Relaxed point defects in Sc6WO12 (R-3)

Each is one defect in a periodic cell, named by the atoms that it adds and removes. Nearby atoms may have rearranged, and its site needn't be the most stable one. Unless it was free, the lattice is the bulk crystal's, which may come from another functional.

V in place of one Sc atom (O72Sc35VW6, charge +2), loosely relaxed in r2SCAN:
114
Lattice="0 -10.6712 -2.9095 -9.2415 -5.3356 2.9095 -9.2415 0 -8.7285" pbc="T T T"
O -10.875 -10.488 -10.608
O -12.781 -11.831 -9.265
O -8.514 -7.063 -9.226
Sc -14.743 -11.354 -8.956
Sc -10.087 -3.337 -8.977
Sc -10.627 -7.077 -8.92
W -13.869 -8.012 -8.723
Sc -11.456 -10.411 -8.575
Sc -7.941 -8.905 -8.476
O -10.39 -12.21 -8.195
O -16.631 -10.873 -8.196
O -11.975 -2.87 -8.211
O -7.328 -10.806 -8.099
O -10.046 -8.968 -8.09
O -13.233 -9.522 -7.678
O -12.768 -6.762 -7.705
O -8.66 -1.493 -7.658
O -17.58 -14.733 -7.609
O -6.22 -7.86 -7.642
O -15.401 -7.777 -7.643
O -14.857 -14.604 -6.894
O -12.299 -13.561 -6.899
O -7.659 -5.558 -6.868
O -9.924 -4.02 -6.929
O -14.529 -11.851 -6.84
O -10.128 -6.942 -6.693
O -11.018 -10.377 -6.35
O -17.359 -9.097 -6.375
O -13.07 -4.448 -6.374
O -8.509 -12.387 -6.339
O -6.529 -2.429 -6.333
O -8.349 -9.034 -6.24
Sc -16.366 -10.913 -6.057
V -10.126 -8.77 -6.133
Sc -15.144 -4.4 -6.071
Sc -5.905 -4.365 -6.073
Sc -11.711 -2.963 -6.079
Sc -10.593 -12.436 -6.045
Sc -7.014 -11.061 -5.988
W -13.882 -13.359 -5.84
W -9.183 -5.315 -5.738
Sc -13.056 -10.036 -5.606
Sc -3.814 -10.02 -5.607
Sc -16.039 -7.694 -5.561
Sc -6.762 -7.675 -5.552
Sc -12.534 -6.308 -5.597
Sc -8.393 -1.894 -5.557
O -11.83 -8.264 -5.354
O -14.985 -9.522 -5.285
O -5.797 -9.525 -5.306
O -14.611 -6.269 -5.28
O -5.377 -6.237 -5.303
O -13.251 -14.846 -4.808
O -12.842 -12.05 -4.837
O -10.837 -5.191 -4.792
O -8.312 -3.99 -4.776
O -8.482 -6.682 -4.653
O -9.86 -9.218 -4.185
O -10.24 -11.952 -3.966
O -7.643 -10.883 -3.96
O -5.606 -3.912 -3.98
O -5.197 -1.151 -3.952
O -13.084 -9.723 -3.499
O -3.875 -9.744 -3.469
O -12.726 -6.536 -3.469
O -3.469 -6.45 -3.488
O -6.441 -7.764 -3.417
Sc -10.124 -14.03 -3.16
Sc -11.623 -8.34 -3.159
Sc -2.48 -8.286 -3.159
Sc -5.939 -9.71 -3.146
Sc -14.672 -5.983 -3.133
Sc -5.412 -5.947 -3.144
W -9.231 -10.676 -2.94
W -0.01 -10.672 -2.915
W -4.584 -2.674 -2.929
Sc -6.784 -13.049 -2.678
Sc -12.526 -11.6 -2.717
Sc -3.347 -11.616 -2.68
Sc -11.397 -5.122 -2.685
Sc -2.129 -5.08 -2.692
Sc -8.319 -7.267 -2.63
Sc -7.928 -3.569 -2.643
O -11.995 -13.549 -2.398
O -5.425 -11.58 -2.36
O -10.316 -6.909 -2.382
O -1.143 -6.892 -2.356
O -10.039 -3.609 -2.394
O -7.285 -5.475 -2.33
O -10.86 -10.341 -1.958
O -8.665 -12.091 -1.854
O -8.305 -9.339 -1.937
O -4.019 -4.175 -1.892
O -6.245 -2.39 -1.908
O -3.651 -1.409 -1.849
O -12.269 -8.187 -1.07
O -0.949 -1.272 -1.064
O -9.851 -14.511 -1.044
O -5.635 -9.264 -1.024
O -3.009 -8.286 -1.036
O -5.181 -6.51 -1.024
O -11.155 -5.159 -0.551
O -1.885 -5.15 -0.553
O -6.556 -13.153 -0.539
O -8.429 -7.048 -0.507
O -8.139 -3.767 -0.524
Sc -10.524 -7.072 -0.245
Sc -7.065 -5.566 -0.217
Sc -7.917 -8.932 0.228
Sc -3.766 -4.694 0.22
Sc -8.431 -12.691 0.271
O -10.003 -8.939 0.513
O -5.721 -4.173 0.523
O -7.628 -5.528 1.904

V in place of one Sc atom (O72Sc35VW6, atomic moments summing to 1.9 μB), loosely relaxed in r2SCAN:
114
Lattice="0 -10.6712 -2.9095 -9.2415 -5.3356 2.9095 -9.2415 0 -8.7285" pbc="T T T"
W -9.242 -10.671 -11.631
O -10.848 -10.485 -10.592
O -12.756 -11.819 -9.256
O -8.493 -7.053 -9.244
Sc -14.715 -11.343 -8.959
Sc -10.084 -3.331 -8.977
Sc -10.595 -7.084 -8.922
Sc -11.407 -10.408 -8.498
Sc -7.968 -8.914 -8.466
O -10.355 -12.225 -8.202
O -16.609 -10.866 -8.2
O -7.341 -10.839 -8.182
O -10.033 -8.948 -8.173
O -11.969 -2.865 -8.204
O -17.547 -14.724 -7.654
O -13.253 -9.51 -7.686
O -15.429 -7.786 -7.664
O -6.214 -7.828 -7.665
O -12.815 -6.748 -7.706
O -8.631 -1.492 -7.672
O -14.832 -14.612 -6.895
O -12.281 -13.531 -6.88
O -14.513 -11.86 -6.862
O -7.644 -5.553 -6.869
O -9.886 -3.931 -6.908
O -10.183 -6.742 -6.757
O -11.107 -10.458 -6.352
O -17.361 -9.112 -6.368
O -13.07 -4.428 -6.375
O -8.475 -12.387 -6.342
O -8.199 -9.098 -6.331
O -6.502 -2.451 -6.349
Sc -10.572 -12.413 -6.056
Sc -16.343 -10.925 -6.059
Sc -7.101 -10.913 -6.053
V -10.116 -8.747 -6.086
Sc -15.147 -4.402 -6.072
Sc -5.933 -4.393 -6.062
Sc -11.697 -2.959 -6.06
W -13.878 -13.345 -5.828
W -9.233 -5.352 -5.805
Sc -13.021 -10.003 -5.589
Sc -3.795 -10.02 -5.595
Sc -16.017 -7.717 -5.572
Sc -6.795 -7.703 -5.574
Sc -12.513 -6.3 -5.594
Sc -8.382 -1.972 -5.567
O -14.984 -9.535 -5.285
O -5.759 -9.522 -5.292
O -11.953 -8.239 -5.309
O -14.615 -6.271 -5.291
O -5.391 -6.259 -5.289
O -13.25 -14.847 -4.797
O -12.883 -12.065 -4.788
O -10.842 -5.119 -4.772
O -8.28 -4.026 -4.78
O -8.54 -6.725 -4.686
O -9.853 -9.235 -4.072
O -10.238 -11.962 -3.952
O -5.597 -3.93 -3.973
O -7.63 -10.904 -3.947
O -5.242 -1.161 -3.944
O -13.092 -9.739 -3.454
O -3.859 -9.746 -3.454
O -12.733 -6.496 -3.456
O -3.487 -6.465 -3.465
O -6.476 -7.789 -3.426
Sc -10.101 -14.008 -3.152
Sc -5.937 -9.731 -3.15
Sc -11.68 -8.302 -3.167
Sc -2.468 -8.285 -3.156
Sc -14.686 -5.981 -3.147
Sc -5.436 -5.974 -3.147
W -9.251 -10.651 -2.936
W -4.617 -2.66 -2.918
Sc -6.801 -13.038 -2.679
Sc -12.545 -11.608 -2.692
Sc -3.32 -11.61 -2.664
Sc -11.395 -5.091 -2.68
Sc -2.145 -5.08 -2.674
Sc -7.93 -3.587 -2.675
Sc -8.349 -7.292 -2.646
O -11.988 -13.549 -2.387
O -5.402 -11.593 -2.362
O -10.335 -6.9 -2.385
O -1.132 -6.89 -2.361
O -7.312 -5.501 -2.35
O -10.022 -3.605 -2.384
O -8.648 -12.13 -1.862
O -10.85 -10.404 -1.898
O -8.29 -9.363 -1.895
O -3.993 -4.168 -1.888
O -6.213 -2.473 -1.861
O -3.648 -1.397 -1.849
O -9.865 -14.528 -1.052
O -12.277 -8.179 -1.064
O -3.03 -8.247 -1.057
O -0.956 -1.279 -1.061
O -5.626 -9.27 -1.041
O -5.214 -6.51 -1.036
O -6.531 -13.145 -0.535
O -8.448 -7.054 -0.518
O -11.143 -5.151 -0.545
O -1.878 -5.143 -0.536
O -8.135 -3.785 -0.528
Sc -10.546 -7.075 -0.245
Sc -7.073 -5.574 -0.225
W -4.62 -8.01 -0.001
Sc -8.414 -12.673 0.244
Sc -7.918 -8.931 0.228
Sc -3.769 -4.677 0.22
O -10.008 -8.942 0.518
O -5.726 -4.185 0.527
O -7.633 -5.529 1.881

V in place of one Sc atom (O72Sc35VW6, charge -2), loosely relaxed in r2SCAN:
114
Lattice="0 -10.6712 -2.9095 -9.2415 -5.3356 2.9095 -9.2415 0 -8.7285" pbc="T T T"
O -10.859 -10.503 -10.6
O -12.757 -11.845 -9.255
O -8.513 -7.047 -9.225
Sc -10.073 -3.335 -8.981
Sc -14.714 -11.342 -8.945
Sc -10.611 -7.099 -8.902
W -13.849 -8.014 -8.725
W -9.236 -0.002 -8.717
Sc -11.422 -10.425 -8.501
Sc -7.976 -8.912 -8.458
O -10.348 -12.232 -8.204
O -16.619 -10.869 -8.197
O -7.336 -10.829 -8.17
O -10.031 -8.98 -8.182
O -11.964 -2.876 -8.216
O -13.251 -9.538 -7.687
O -15.437 -7.764 -7.675
O -6.226 -7.839 -7.663
O -12.745 -6.745 -7.715
O -8.615 -1.492 -7.665
O -17.56 -14.71 -7.65
O -14.836 -14.621 -6.902
O -12.272 -13.525 -6.88
O -14.526 -11.852 -6.853
O -7.585 -5.566 -6.861
O -9.882 -3.922 -6.918
O -10.156 -6.855 -6.641
O -11.124 -10.472 -6.366
O -17.351 -9.106 -6.378
O -13.064 -4.438 -6.391
O -6.483 -2.432 -6.354
O -8.479 -12.37 -6.328
O -8.221 -9.081 -6.311
V -10.134 -8.766 -6.084
Sc -15.132 -4.392 -6.082
Sc -5.946 -4.387 -6.055
Sc -11.68 -2.986 -6.051
Sc -10.585 -12.418 -6.043
Sc -16.348 -10.928 -6.045
Sc -7.106 -10.894 -6.031
W -13.88 -13.352 -5.824
W -9.229 -5.362 -5.817
Sc -13.038 -10.024 -5.597
Sc -3.796 -10.026 -5.6
Sc -16.007 -7.707 -5.581
Sc -6.795 -7.671 -5.574
Sc -12.489 -6.316 -5.598
Sc -8.372 -1.982 -5.555
O -14.989 -9.524 -5.291
O -5.757 -9.506 -5.29
O -11.99 -8.267 -5.302
O -14.602 -6.264 -5.298
O -5.369 -6.256 -5.282
O -13.248 -14.87 -4.804
O -12.879 -12.069 -4.786
O -10.878 -5.097 -4.783
O -8.231 -3.985 -4.787
O -8.484 -6.691 -4.657
O -9.858 -9.241 -4.177
O -5.567 -3.929 -3.981
O -10.266 -11.993 -3.949
O -7.572 -10.955 -3.93
O -5.248 -1.147 -3.93
O -3.862 -9.755 -3.453
O -13.102 -9.743 -3.459
O -3.468 -6.473 -3.468
O -6.436 -7.773 -3.413
O -12.731 -6.51 -3.45
Sc -11.669 -8.322 -3.174
Sc -2.466 -8.3 -3.154
Sc -10.09 -13.995 -3.144
Sc -5.951 -9.729 -3.134
Sc -14.677 -5.972 -3.143
Sc -5.406 -5.961 -3.134
W -9.255 -10.63 -2.981
W -4.609 -2.658 -2.921
Sc -6.83 -13.003 -2.689
Sc -12.524 -11.604 -2.701
Sc -3.325 -11.624 -2.66
Sc -8.319 -7.266 -2.65
Sc -11.39 -5.095 -2.7
Sc -2.124 -5.081 -2.694
Sc -7.927 -3.585 -2.697
O -11.998 -13.56 -2.386
O -10.319 -6.905 -2.4
O -10.014 -3.615 -2.387
O -5.391 -11.596 -2.349
O -1.138 -6.901 -2.348
O -7.277 -5.484 -2.339
O -8.65 -12.157 -1.86
O -10.875 -10.371 -1.924
O -8.261 -9.321 -1.937
O -3.961 -4.182 -1.904
O -6.203 -2.498 -1.86
O -3.635 -1.395 -1.848
O -9.878 -14.53 -1.051
O -3.013 -8.274 -1.056
O -12.256 -8.16 -1.07
O -0.937 -1.29 -1.065
O -5.643 -9.288 -1.027
O -5.187 -6.475 -1.019
O -11.139 -5.156 -0.551
O -6.528 -13.142 -0.529
O -8.439 -7.035 -0.518
O -1.856 -5.149 -0.541
O -8.133 -3.791 -0.529
Sc -10.536 -7.073 -0.254
Sc -7.051 -5.563 -0.219
Sc -8.423 -12.668 0.219
Sc -7.892 -8.926 0.195
Sc -3.768 -4.694 0.201
O -9.988 -8.946 0.502
O -5.714 -4.167 0.526
O -7.616 -5.516 1.888

V in place of one Sc atom (O72Sc35VW6, charge -1, atomic moments summing to 2.8 μB), loosely relaxed in r2SCAN:
114
Lattice="0 -10.6712 -2.9095 -9.2415 -5.3356 2.9095 -9.2415 0 -8.7285" pbc="T T T"
W -9.243 -10.671 -11.628
O -10.848 -10.488 -10.587
O -12.754 -11.819 -9.252
O -8.493 -7.056 -9.249
Sc -14.713 -11.34 -8.957
Sc -10.08 -3.334 -8.961
Sc -10.587 -7.086 -8.928
Sc -11.408 -10.417 -8.48
Sc -7.979 -8.916 -8.458
O -10.352 -12.221 -8.196
O -16.604 -10.863 -8.198
O -7.346 -10.838 -8.187
O -10.043 -8.953 -8.174
O -11.971 -2.867 -8.203
O -17.549 -14.72 -7.66
O -13.261 -9.503 -7.685
O -15.437 -7.78 -7.671
O -6.214 -7.829 -7.675
O -12.822 -6.743 -7.701
O -8.622 -1.486 -7.674
O -14.827 -14.613 -6.898
O -12.274 -13.535 -6.874
O -14.503 -11.856 -6.858
O -7.616 -5.559 -6.861
O -9.877 -3.879 -6.881
O -10.159 -6.708 -6.811
O -11.15 -10.489 -6.356
O -17.361 -9.114 -6.367
O -13.073 -4.422 -6.375
O -6.494 -2.443 -6.357
O -8.473 -12.386 -6.335
O -8.177 -9.089 -6.34
Sc -7.122 -10.887 -6.05
V -10.14 -8.741 -6.065
Sc -15.152 -4.395 -6.075
Sc -5.956 -4.393 -6.054
Sc -11.686 -2.961 -6.056
Sc -10.564 -12.408 -6.04
Sc -16.346 -10.928 -6.048
W -13.873 -13.348 -5.825
W -9.243 -5.368 -5.804
Sc -13.034 -10.009 -5.587
Sc -3.793 -10.022 -5.59
Sc -16.016 -7.718 -5.577
Sc -6.794 -7.693 -5.579
Sc -12.534 -6.296 -5.587
Sc -8.385 -1.992 -5.567
O -14.992 -9.531 -5.288
O -5.751 -9.517 -5.292
O -11.986 -8.231 -5.316
O -14.623 -6.262 -5.293
O -5.38 -6.257 -5.284
O -13.253 -14.853 -4.795
O -12.901 -12.075 -4.774
O -10.856 -5.136 -4.774
O -8.239 -4.002 -4.795
O -8.516 -6.722 -4.677
O -9.874 -9.247 -4.116
O -5.582 -3.934 -3.972
O -10.265 -11.994 -3.942
O -7.604 -10.917 -3.941
O -5.251 -1.165 -3.94
O -13.101 -9.743 -3.459
O -3.482 -6.468 -3.46
O -3.858 -9.748 -3.447
O -6.46 -7.787 -3.425
O -12.741 -6.499 -3.449
Sc -5.948 -9.736 -3.151
Sc -11.685 -8.314 -3.168
Sc -2.468 -8.287 -3.156
Sc -10.09 -13.997 -3.147
Sc -14.694 -5.979 -3.142
Sc -5.429 -5.976 -3.147
W -9.253 -10.648 -2.952
W -4.621 -2.655 -2.915
Sc -6.821 -13.025 -2.681
Sc -12.533 -11.605 -2.691
Sc -3.32 -11.611 -2.661
Sc -8.34 -7.297 -2.651
Sc -11.394 -5.099 -2.678
Sc -2.14 -5.076 -2.684
Sc -7.927 -3.595 -2.695
O -11.994 -13.555 -2.38
O -5.396 -11.597 -2.355
O -10.333 -6.909 -2.39
O -1.132 -6.888 -2.366
O -10.015 -3.622 -2.389
O -7.3 -5.504 -2.348
O -8.641 -12.169 -1.861
O -10.87 -10.391 -1.907
O -8.267 -9.342 -1.902
O -3.98 -4.168 -1.888
O -6.202 -2.5 -1.85
O -3.648 -1.395 -1.845
O -9.877 -14.538 -1.052
O -12.275 -8.169 -1.062
O -3.035 -8.238 -1.059
O -0.956 -1.285 -1.055
O -5.617 -9.27 -1.043
O -5.21 -6.505 -1.035
O -6.522 -13.141 -0.53
O -8.452 -7.044 -0.516
O -11.143 -5.155 -0.545
O -1.876 -5.142 -0.534
O -8.134 -3.794 -0.533
Sc -10.544 -7.075 -0.244
Sc -7.071 -5.571 -0.228
W -4.619 -8.008 -0.003
Sc -8.413 -12.664 0.223
Sc -7.919 -8.93 0.214
Sc -3.773 -4.674 0.216
O -10.004 -8.943 0.52
O -5.727 -4.184 0.53
O -7.636 -5.522 1.877

V in place of one Sc atom (O72Sc35VW6, charge +1, atomic moments summing to 1 μB), loosely relaxed in r2SCAN:
114
Lattice="0 -10.6712 -2.9095 -9.2415 -5.3356 2.9095 -9.2415 0 -8.7285" pbc="T T T"
O -10.864 -10.491 -10.594
O -12.775 -11.837 -9.257
O -8.505 -7.06 -9.233
Sc -14.734 -11.353 -8.955
Sc -10.084 -3.327 -8.976
Sc -10.614 -7.058 -8.933
Sc -11.444 -10.437 -8.541
Sc -7.946 -8.916 -8.49
O -10.372 -12.225 -8.202
O -16.619 -10.869 -8.194
O -11.971 -2.867 -8.203
O -7.333 -10.823 -8.119
O -10.068 -8.942 -8.13
O -13.241 -9.517 -7.684
O -15.415 -7.781 -7.657
O -12.791 -6.754 -7.708
O -8.638 -1.484 -7.662
O -17.573 -14.724 -7.623
O -6.24 -7.871 -7.648
O -14.856 -14.613 -6.891
O -12.303 -13.532 -6.888
O -7.637 -5.549 -6.863
O -9.891 -3.954 -6.917
O -14.531 -11.859 -6.843
O -10.156 -6.787 -6.74
O -11.082 -10.449 -6.356
O -17.358 -9.101 -6.366
O -13.064 -4.444 -6.376
O -8.502 -12.393 -6.339
O -8.343 -9.071 -6.257
O -6.509 -2.436 -6.342
V -10.123 -8.789 -6.196
Sc -16.359 -10.916 -6.054
Sc -15.139 -4.401 -6.073
Sc -5.919 -4.377 -6.068
Sc -11.695 -2.974 -6.067
Sc -10.577 -12.432 -6.045
Sc -7.032 -11.041 -6.001
W -13.883 -13.352 -5.831
W -9.216 -5.341 -5.784
Sc -13.036 -10.025 -5.596
Sc -3.807 -10.016 -5.602
Sc -16.019 -7.702 -5.569
Sc -6.782 -7.681 -5.559
Sc -12.493 -6.304 -5.603
Sc -8.387 -1.948 -5.563
O -11.834 -8.266 -5.362
O -14.979 -9.524 -5.287
O -5.793 -9.528 -5.307
O -14.599 -6.272 -5.291
O -5.385 -6.252 -5.297
O -13.251 -14.855 -4.81
O -12.892 -12.063 -4.794
O -10.842 -5.123 -4.776
O -8.291 -4.006 -4.782
O -8.511 -6.69 -4.666
O -9.83 -9.218 -4.08
O -5.592 -3.925 -3.978
O -5.206 -1.155 -3.955
O -10.249 -11.958 -3.948
O -7.636 -10.897 -3.949
O -13.077 -9.724 -3.484
O -3.872 -9.745 -3.463
O -12.718 -6.529 -3.477
O -3.48 -6.453 -3.473
O -6.461 -7.779 -3.426
Sc -11.632 -8.325 -3.164
Sc -2.478 -8.283 -3.157
Sc -10.108 -14.009 -3.148
Sc -5.944 -9.722 -3.144
Sc -14.672 -5.981 -3.144
Sc -5.426 -5.962 -3.144
W -0.006 -10.67 -2.907
W -9.245 -10.642 -2.945
W -4.592 -2.673 -2.925
Sc -6.805 -13.038 -2.68
Sc -12.529 -11.601 -2.699
Sc -3.338 -11.615 -2.672
Sc -11.393 -5.109 -2.679
Sc -2.137 -5.071 -2.687
Sc -7.935 -3.592 -2.67
Sc -8.339 -7.293 -2.641
O -11.996 -13.546 -2.39
O -5.415 -11.589 -2.36
O -10.323 -6.9 -2.375
O -1.14 -6.88 -2.362
O -10.033 -3.611 -2.382
O -7.299 -5.497 -2.343
O -8.651 -12.12 -1.862
O -10.852 -10.372 -1.913
O -8.276 -9.364 -1.893
O -4.014 -4.165 -1.883
O -6.245 -2.405 -1.911
O -3.655 -1.404 -1.847
O -3.023 -8.253 -1.055
O -12.268 -8.182 -1.066
O -0.952 -1.273 -1.057
O -9.862 -14.518 -1.041
O -5.621 -9.271 -1.034
O -5.201 -6.51 -1.031
O -6.543 -13.151 -0.533
O -8.437 -7.05 -0.512
O -11.152 -5.153 -0.541
O -1.884 -5.135 -0.547
O -8.136 -3.779 -0.532
Sc -10.527 -7.067 -0.241
Sc -7.069 -5.568 -0.224
W -4.621 -8.011 -0.002
Sc -8.425 -12.675 0.243
Sc -7.914 -8.93 0.23
Sc -3.771 -4.681 0.222
O -10.004 -8.935 0.519
O -5.723 -4.176 0.524
O -7.63 -5.52 1.896

V in place of one Sc atom (O72Sc35VW6, charge +2), loosely relaxed in HSE06:
114
Lattice="0 -10.6712 -2.9095 -9.2415 -5.3356 2.9095 -9.2415 0 -8.7285" pbc="T T T"
O -10.874 -10.5 -10.609
O -12.785 -11.821 -9.268
O -8.51 -7.068 -9.228
Sc -14.75 -11.36 -8.957
Sc -10.089 -3.346 -8.975
Sc -10.621 -7.075 -8.919
W -13.869 -8.012 -8.722
Sc -11.454 -10.416 -8.581
Sc -7.949 -8.908 -8.474
O -10.389 -12.211 -8.191
O -16.628 -10.87 -8.193
O -11.968 -2.866 -8.206
O -7.322 -10.803 -8.095
O -10.057 -8.969 -8.085
O -13.222 -9.516 -7.677
O -12.784 -6.757 -7.704
O -8.65 -1.48 -7.656
O -17.595 -14.729 -7.608
O -6.219 -7.876 -7.643
O -15.396 -7.791 -7.641
O -14.844 -14.609 -6.891
O -12.301 -13.543 -6.896
O -7.667 -5.548 -6.868
O -9.934 -4.034 -6.925
O -14.542 -11.863 -6.838
O -10.132 -6.954 -6.692
O -11.02 -10.366 -6.357
O -17.359 -9.09 -6.375
O -13.063 -4.445 -6.374
O -8.497 -12.396 -6.343
O -6.535 -2.433 -6.334
O -8.375 -9.018 -6.237
Sc -16.373 -10.906 -6.058
V -10.137 -8.769 -6.141
Sc -15.136 -4.399 -6.072
Sc -5.894 -4.365 -6.074
Sc -11.717 -2.951 -6.081
Sc -10.576 -12.435 -6.045
Sc -7.011 -11.063 -5.988
W -13.88 -13.358 -5.84
W -9.183 -5.313 -5.735
Sc -13.055 -10.023 -5.604
Sc -3.808 -10.014 -5.605
Sc -16.034 -7.699 -5.558
Sc -12.54 -6.303 -5.597
Sc -8.389 -1.886 -5.556
Sc -6.758 -7.679 -5.549
O -11.822 -8.256 -5.355
O -14.987 -9.527 -5.281
O -5.796 -9.531 -5.305
O -14.617 -6.265 -5.276
O -5.382 -6.233 -5.3
O -13.239 -14.836 -4.808
O -12.852 -12.04 -4.844
O -10.833 -5.203 -4.793
O -8.327 -3.991 -4.776
O -8.477 -6.674 -4.656
O -9.873 -9.231 -4.196
O -10.227 -11.958 -3.967
O -7.644 -10.87 -3.964
O -5.591 -3.917 -3.978
O -5.203 -1.159 -3.952
O -13.075 -9.724 -3.505
O -3.87 -9.746 -3.471
O -12.723 -6.531 -3.474
O -3.468 -6.442 -3.489
O -6.447 -7.768 -3.421
Sc -10.127 -14.04 -3.162
Sc -11.62 -8.334 -3.165
Sc -2.485 -8.279 -3.159
Sc -5.931 -9.709 -3.148
Sc -14.672 -5.993 -3.132
Sc -5.414 -5.955 -3.144
W -9.231 -10.677 -2.947
W -0.01 -10.67 -2.914
W -4.581 -2.675 -2.93
Sc -6.773 -13.061 -2.679
Sc -12.533 -11.601 -2.717
Sc -3.355 -11.617 -2.678
Sc -11.39 -5.13 -2.682
Sc -2.123 -5.088 -2.688
Sc -8.317 -7.264 -2.632
Sc -7.932 -3.573 -2.637
O -11.988 -13.545 -2.396
O -5.431 -11.578 -2.358
O -10.313 -6.915 -2.378
O -1.142 -6.899 -2.357
O -10.043 -3.609 -2.391
O -7.28 -5.475 -2.328
O -10.855 -10.352 -1.962
O -8.653 -12.079 -1.861
O -8.321 -9.334 -1.942
O -4.01 -4.165 -1.891
O -6.243 -2.403 -1.913
O -3.667 -1.406 -1.847
O -12.271 -8.173 -1.069
O -0.933 -1.275 -1.062
O -9.862 -14.522 -1.043
O -5.621 -9.268 -1.023
O -3.01 -8.275 -1.033
O -5.187 -6.521 -1.022
O -11.16 -5.166 -0.552
O -1.891 -5.155 -0.554
O -6.561 -13.157 -0.542
O -8.421 -7.053 -0.51
O -8.139 -3.761 -0.525
Sc -10.514 -7.073 -0.248
Sc -7.071 -5.561 -0.219
Sc -7.927 -8.934 0.23
Sc -3.762 -4.685 0.224
Sc -8.429 -12.686 0.271
O -10.01 -8.937 0.519
O -5.721 -4.187 0.526
O -7.63 -5.512 1.907

V in place of one Sc atom (O72Sc35VW6, charge +1, atomic moments summing to 1 μB), relaxed in HSE06:
114
Lattice="0 -10.6712 -2.9095 -9.2415 -5.3356 2.9095 -9.2415 0 -8.7285" pbc="T T T"
O -10.864 -10.504 -10.594
O -12.777 -11.826 -9.259
O -8.499 -7.065 -9.236
Sc -14.74 -11.36 -8.958
Sc -10.086 -3.335 -8.973
Sc -10.604 -7.054 -8.934
Sc -11.44 -10.443 -8.541
Sc -7.951 -8.918 -8.489
O -10.372 -12.227 -8.197
O -16.615 -10.865 -8.19
O -11.966 -2.863 -8.2
O -7.328 -10.82 -8.117
O -10.078 -8.938 -8.122
O -13.229 -9.509 -7.684
O -15.41 -7.793 -7.657
O -12.804 -6.751 -7.708
O -8.628 -1.471 -7.662
O -17.59 -14.719 -7.622
O -6.237 -7.886 -7.649
O -14.844 -14.618 -6.888
O -12.304 -13.519 -6.884
O -7.642 -5.537 -6.865
O -9.9 -3.957 -6.91
O -14.542 -11.871 -6.842
O -10.142 -6.786 -6.742
O -11.078 -10.442 -6.356
O -17.358 -9.094 -6.367
O -13.058 -4.444 -6.377
O -8.491 -12.398 -6.344
O -8.353 -9.06 -6.26
O -6.515 -2.439 -6.345
V -10.122 -8.79 -6.201
Sc -16.365 -10.908 -6.057
Sc -15.13 -4.4 -6.074
Sc -5.91 -4.375 -6.071
Sc -11.701 -2.963 -6.069
Sc -10.562 -12.427 -6.046
Sc -7.031 -11.038 -6.004
W -13.882 -13.353 -5.83
W -9.215 -5.34 -5.785
Sc -13.03 -10.015 -5.596
Sc -3.803 -10.009 -5.601
Sc -16.013 -7.708 -5.567
Sc -6.776 -7.687 -5.556
Sc -12.504 -6.304 -5.604
Sc -8.384 -1.942 -5.562
O -11.82 -8.261 -5.371
O -14.977 -9.531 -5.286
O -5.792 -9.534 -5.304
O -14.605 -6.267 -5.287
O -5.392 -6.246 -5.295
O -13.241 -14.847 -4.81
O -12.905 -12.057 -4.798
O -10.837 -5.14 -4.779
O -8.302 -4.002 -4.785
O -8.503 -6.679 -4.669
O -9.837 -9.225 -4.072
O -7.64 -10.885 -3.952
O -5.578 -3.93 -3.977
O -5.215 -1.165 -3.956
O -10.236 -11.96 -3.948
O -13.068 -9.727 -3.491
O -3.867 -9.748 -3.465
O -12.715 -6.524 -3.483
O -3.482 -6.446 -3.475
O -6.47 -7.786 -3.429
Sc -10.111 -14.016 -3.151
Sc -11.632 -8.319 -3.17
Sc -2.486 -8.276 -3.157
Sc -5.936 -9.723 -3.146
Sc -14.672 -5.991 -3.143
Sc -5.433 -5.973 -3.146
W -0.008 -10.669 -2.907
W -9.245 -10.644 -2.944
W -4.592 -2.673 -2.925
Sc -6.8 -13.047 -2.678
Sc -12.538 -11.603 -2.698
Sc -3.348 -11.616 -2.67
Sc -11.388 -5.116 -2.677
Sc -2.13 -5.081 -2.685
Sc -7.942 -3.593 -2.667
Sc -8.337 -7.289 -2.641
O -11.99 -13.543 -2.387
O -5.423 -11.587 -2.358
O -10.323 -6.905 -2.373
O -1.139 -6.889 -2.36
O -10.04 -3.607 -2.38
O -7.296 -5.494 -2.34
O -8.643 -12.114 -1.863
O -10.85 -10.391 -1.911
O -8.288 -9.362 -1.891
O -4.004 -4.155 -1.883
O -6.243 -2.419 -1.913
O -3.67 -1.401 -1.846
O -12.273 -8.17 -1.068
O -3.024 -8.243 -1.053
O -0.94 -1.277 -1.055
O -9.874 -14.529 -1.04
O -5.607 -9.275 -1.033
O -5.209 -6.52 -1.03
O -6.549 -13.155 -0.536
O -8.432 -7.055 -0.516
O -11.157 -5.157 -0.543
O -1.89 -5.138 -0.548
O -8.137 -3.774 -0.534
Sc -10.521 -7.066 -0.244
Sc -7.076 -5.564 -0.226
W -4.621 -8.012 -0.002
Sc -8.423 -12.669 0.244
Sc -7.924 -8.931 0.233
Sc -3.767 -4.674 0.226
O -10.013 -8.931 0.524
O -5.725 -4.187 0.526
O -7.635 -5.505 1.899
